Relaxed surfaces of Nb5In (Cmmm)

Miller indices refer to the conventional cell with roughly a = 4.7 Å, b = 13.8 Å, c = 3.4 Å. A slab's termination, or an adsorbate's site, needn't be the most stable one. Unless it was free, the lattice is the bulk crystal's, which may come from another functional.

A (010) slab (2 In and 10 Nb atoms), relaxed in r2SCAN with the first 4 atoms held:
12
Lattice="3.4653 0 0 0 4.6637 0 0 0 26.2878" pbc="T T F"
In 1.733 0 12.035
Nb 0 2.332 12.035
Nb 1.733 2.332 14.252
Nb 0 0 14.46
Nb 1.733 0 7.512
Nb 0 2.332 7.609
Nb 0 0 9.629
Nb 1.733 2.332 9.79
Nb 0 2.332 16.476
Nb 1.733 0 16.689
Nb 0 0 18.738
In 1.733 2.332 18.971

A (131) slab (5 In and 25 Nb atoms), relaxed in r2SCAN:
30
Lattice="5.8102 0 0 0.1951 8.0312 0 0 0 24.4289" pbc="T T F"
In 1.063 6.527 7.082
Nb 4.813 1.066 7.536
Nb 5.806 3.65 7.59
Nb 2.854 3.897 7.614
Nb 3.951 6.607 7.579
Nb 1.922 1.25 7.684
Nb 1.861 5.136 9.747
Nb 3.775 2.378 9.802
Nb 2.943 7.749 9.832
Nb 5.852 7.846 9.841
Nb 0.856 2.492 9.89
In 4.778 5.139 9.877
Nb 1.664 0.9 12.121
Nb 0.831 6.32 12.147
In 2.71 3.696 12.214
Nb 5.615 3.696 12.214
Nb 4.589 1.073 12.282
Nb 3.756 6.492 12.308
Nb 4.564 4.901 14.539
In 0.642 2.253 14.552
Nb 1.645 5.014 14.627
Nb 5.573 7.578 14.588
Nb 2.673 7.675 14.596
Nb 3.559 2.256 14.682
Nb 3.498 6.142 16.745
Nb 2.566 3.496 16.815
Nb 5.425 3.742 16.839
Nb 1.469 0.785 16.85
Nb 0.607 6.327 16.893
In 4.357 0.866 17.346

A (110) slab (8 In and 40 Nb atoms), relaxed in r2SCAN:
48
Lattice="3.4653 0 0 0 14.4955 0 0 0 32.4428" pbc="T T F"
In 1.733 0.689 7.383
Nb 0 5.876 8.442
Nb 0 12.947 8.352
Nb 1.733 3.743 8.952
Nb 1.733 10.902 8.958
Nb 0 1.621 9.506
Nb 0 8.782 9.517
Nb 1.733 6.694 10.34
Nb 1.733 13.891 10.315
Nb 0 4.503 11.052
Nb 0 11.733 11.059
In 1.733 2.221 11.782
In 1.733 9.471 11.786
Nb 0 7.238 12.629
Nb 0 14.46 12.582
Nb 1.733 5.1 13.308
Nb 1.733 12.339 13.304
Nb 0 2.995 13.994
Nb 0 10.244 14.019
Nb 1.733 0.89 14.716
Nb 1.733 8.153 14.732
Nb 0 6.039 15.417
Nb 0 13.293 15.425
In 1.733 3.742 16.215
In 1.733 11.008 16.228
Nb 0 1.457 17.018
Nb 0 8.711 17.025
Nb 1.733 6.597 17.71
Nb 1.733 13.86 17.727
Nb 0 4.506 18.424
Nb 0 11.755 18.449
Nb 1.733 2.411 19.139
Nb 1.733 9.65 19.135
Nb 0 7.512 19.813
Nb 0 0.29 19.861
In 1.733 5.279 20.657
In 1.733 12.529 20.661
Nb 0 3.017 21.383
Nb 0 10.247 21.391
Nb 1.733 0.859 22.128
Nb 1.733 8.057 22.103
Nb 0 5.968 22.926
Nb 0 13.129 22.937
Nb 1.733 3.848 23.485
Nb 1.733 11.007 23.491
Nb 0 8.874 24.001
Nb 0 1.803 24.091
In 1.733 14.061 25.059

A (100) slab (5 In and 25 Nb atoms), relaxed in r2SCAN:
30
Lattice="3.4653 0 0 0 13.7248 0 0 0 24.1073" pbc="T T F"
In 1.733 6.862 7.277
Nb 0 0 7.364
Nb 1.733 2.154 7.501
Nb 0 4.363 7.545
Nb 0 9.362 7.545
Nb 1.733 11.571 7.501
In 1.733 0 9.712
Nb 0 2.357 9.742
Nb 1.733 4.616 9.696
Nb 0 6.862 9.695
Nb 1.733 9.109 9.696
Nb 0 11.368 9.742
Nb 0 0 12.054
Nb 1.733 2.21 12.054
Nb 0 4.45 12.054
In 1.733 6.862 12.054
Nb 0 9.275 12.054
Nb 1.733 11.515 12.054
In 1.733 0 14.395
Nb 0 2.357 14.365
Nb 1.733 4.616 14.411
Nb 0 6.862 14.412
Nb 1.733 9.109 14.411
Nb 0 11.368 14.365
Nb 1.733 2.154 16.607
Nb 0 4.363 16.562
Nb 0 9.362 16.562
Nb 1.733 11.571 16.607
Nb 0 0 16.743
In 1.733 6.862 16.83
